Relaxed structures: Im-3m Nb(110) on I4/mmm Ba3In2O6(001)

9 cells of Nb(110) on 4 of Ba3In2O6(001), with [1-1-1] along [010]; the film is strained by +3.9% and −2.0% in the plane and −1.2% along its normal. The learned potential PET-MAD placed the film on the substrate, for up to three pairs of terminations. DFT then relaxed up to 6 Å on each side of the interface, with the rest of the substrate held and the rest of the film rigid, and the same atoms of each slab alone.

The interface (Ba36In24Nb45O72), relaxed in r2SCAN+rVV10:
177
Lattice="8.3855 0 0 0 8.3855 0 0 0 56" pbc="T T F"
O 2.092 2.101 7.13
O 6.285 2.101 7.13
O 2.092 6.294 7.13
O 6.285 6.294 7.13
Ba 0.002 4.19 7.451
Ba 4.194 4.19 7.451
Ba 0.002 8.383 7.451
Ba 4.194 8.383 7.451
In 2.096 2.098 9.189
In 6.289 2.098 9.189
In 2.096 6.29 9.189
In 6.289 6.29 9.189
O 2.096 0.001 9.589
O 6.288 0.001 9.589
O -0.001 2.096 9.586
O 4.192 2.096 9.586
O 2.096 4.193 9.589
O 6.288 4.193 9.589
O -0.001 6.288 9.586
O 4.192 6.288 9.586
Ba 4.192 4.191 11.398
Ba 8.384 4.191 11.398
Ba 4.192 8.384 11.398
Ba 8.384 8.384 11.398
O 2.096 0 13.211
O 6.289 0 13.211
O 0 2.096 13.211
O 4.193 2.096 13.211
O 2.096 4.193 13.211
O 6.289 4.193 13.211
O 0 6.289 13.211
O 4.193 6.289 13.211
In 2.096 2.096 13.605
In 6.289 2.096 13.605
In 2.096 6.289 13.605
In 6.289 6.289 13.605
Ba 0 0 15.35
Ba 4.193 0 15.35
Ba 0 4.193 15.35
Ba 4.193 4.193 15.35
O 2.096 2.096 15.687
O 6.289 2.096 15.687
O 2.096 6.289 15.687
O 6.289 6.289 15.687
O 0 0 17.895
O 4.193 0 17.895
O 0 4.193 17.895
O 4.193 4.193 17.895
Ba 2.096 2.096 18.233
Ba 6.289 2.096 18.233
Ba 2.096 6.289 18.233
Ba 6.289 6.289 18.233
In 0 0 19.977
In 4.193 0 19.977
In 0 4.193 19.977
In 4.193 4.193 19.977
O 2.096 0 20.372
O 6.289 0 20.372
O 0 2.096 20.372
O 4.193 2.096 20.372
O 2.096 4.193 20.372
O 6.289 4.193 20.372
O 0 6.289 20.372
O 4.193 6.289 20.372
Ba 2.096 2.096 22.178
Ba 6.289 2.096 22.178
Ba 2.096 6.289 22.178
Ba 6.289 6.289 22.178
O 2.096 0 23.984
O 6.289 0 23.984
O 0 2.096 23.984
O 4.193 2.096 23.984
O 2.096 4.193 23.984
O 6.289 4.193 23.984
O 0 6.289 23.984
O 4.193 6.289 23.984
In 0 0 24.378
In 4.193 0 24.378
In 0 4.193 24.378
In 4.193 4.193 24.378
Ba 2.096 2.096 26.122
Ba 6.289 2.096 26.122
Ba 2.096 6.289 26.122
Ba 6.289 6.289 26.122
O 0 0 26.46
O 4.193 0 26.46
O 0 4.193 26.46
O 4.193 4.193 26.46
O 2.096 2.096 28.668
O 6.289 2.096 28.668
O 2.096 6.289 28.668
O 6.289 6.289 28.668
Ba 0 0 29.006
Ba 4.193 0 29.006
Ba 0 4.193 29.006
Ba 4.193 4.193 29.006
In 2.096 2.096 30.75
In 6.289 2.096 30.75
In 2.096 6.289 30.75
In 6.289 6.289 30.75
O 2.096 0 31.144
O 6.289 0 31.144
O 0 2.096 31.144
O 4.193 2.096 31.144
O 2.096 4.193 31.144
O 6.289 4.193 31.144
O 0 6.289 31.144
O 4.193 6.289 31.144
Ba 4.198 4.21 32.846
Ba 0 4.211 32.868
Ba 4.216 8.383 32.874
Ba 8.365 8.369 32.881
In 2.089 2.068 34.247
O 6.307 4.236 34.705
O 4.204 6.333 34.715
O 4.222 2.05 34.949
O 2.072 4.227 34.89
O 6.321 0.009 35.035
O 8.373 6.343 35.021
O 0.015 2.116 35.084
In 6.31 2.146 35.092
In 2.127 6.32 35.126
O 2.095 0.026 35.207
In 6.256 6.288 35.191
Ba 4.114 4.094 36.561
Ba 0.076 4.207 36.674
Ba 0.042 0.127 36.774
Ba 4.182 0.071 36.778
O 6.308 2.511 37.329
O 5.905 6.021 37.355
O 2.409 6.08 37.368
O 2.067 2.019 38.603
Nb 6.283 2.763 39.279
Nb 5.618 5.832 39.294
Nb 2.676 5.943 39.308
Nb 3.547 2.987 39.794
Nb 1.851 0.31 39.863
Nb 0.627 2.971 39.891
Nb 4.625 0.129 40.039
Nb 8.296 5.693 39.988
Nb 7.403 0.056 40.059
Nb 4.557 4.395 41.946
Nb 7.33 4.344 42.044
Nb 1.806 4.384 42.032
Nb 2.728 1.611 42.089
Nb 5.473 1.623 42.055
Nb 8.274 1.569 42.103
Nb 0.888 7.127 42.103
Nb 3.669 7.122 42.062
Nb 6.435 7.121 42.112
Nb 1.782 0.177 44.366
Nb 4.577 0.177 44.366
Nb 7.372 0.177 44.366
Nb 0.85 2.972 44.366
Nb 3.645 2.972 44.366
Nb 6.44 2.972 44.366
Nb 2.714 5.768 44.366
Nb 5.509 5.768 44.366
Nb 8.304 5.768 44.366
Nb 2.711 1.573 46.689
Nb 5.506 1.573 46.689
Nb 8.301 1.573 46.689
Nb 1.779 4.368 46.689
Nb 4.574 4.368 46.689
Nb 7.369 4.368 46.689
Nb 0.847 7.163 46.689
Nb 3.642 7.163 46.689
Nb 6.438 7.163 46.689
Nb 1.778 0.173 48.89
Nb 4.573 0.173 48.89
Nb 7.368 0.173 48.89
Nb 0.846 2.968 48.89
Nb 3.641 2.968 48.89
Nb 6.437 2.968 48.89
Nb 2.71 5.763 48.89
Nb 5.505 5.763 48.89
Nb 8.3 5.763 48.89

The strained slab of Im-3m Nb(110) alone (Nb45), relaxed in r2SCAN+rVV10:
45
Lattice="8.3855 0 0 0 8.3855 0 0 0 22.4" pbc="T T F"
Nb 1.767 0.17 6.646
Nb 4.562 0.17 6.646
Nb 7.357 0.17 6.646
Nb 0.835 2.965 6.646
Nb 3.631 2.965 6.646
Nb 6.426 2.965 6.646
Nb 2.699 5.76 6.646
Nb 5.494 5.76 6.646
Nb 8.289 5.76 6.646
Nb 2.7 1.569 8.881
Nb 5.495 1.569 8.881
Nb 8.29 1.569 8.881
Nb 1.768 4.364 8.881
Nb 4.564 4.364 8.881
Nb 7.359 4.364 8.881
Nb 0.837 7.159 8.881
Nb 3.632 7.159 8.881
Nb 6.427 7.159 8.881
Nb 1.769 0.172 11.198
Nb 4.564 0.172 11.198
Nb 7.359 0.172 11.198
Nb 0.837 2.967 11.198
Nb 3.632 2.967 11.198
Nb 6.428 2.967 11.198
Nb 2.701 5.762 11.198
Nb 5.496 5.762 11.198
Nb 8.291 5.762 11.198
Nb 2.698 1.567 13.521
Nb 5.493 1.567 13.521
Nb 8.288 1.567 13.521
Nb 1.766 4.362 13.521
Nb 4.561 4.362 13.521
Nb 7.356 4.362 13.521
Nb 0.835 7.157 13.521
Nb 3.63 7.157 13.521
Nb 6.425 7.157 13.521
Nb 1.765 0.167 15.722
Nb 4.56 0.167 15.722
Nb 7.355 0.167 15.722
Nb 0.833 2.962 15.722
Nb 3.628 2.962 15.722
Nb 6.424 2.962 15.722
Nb 2.697 5.758 15.722
Nb 5.492 5.758 15.722
Nb 8.287 5.758 15.722
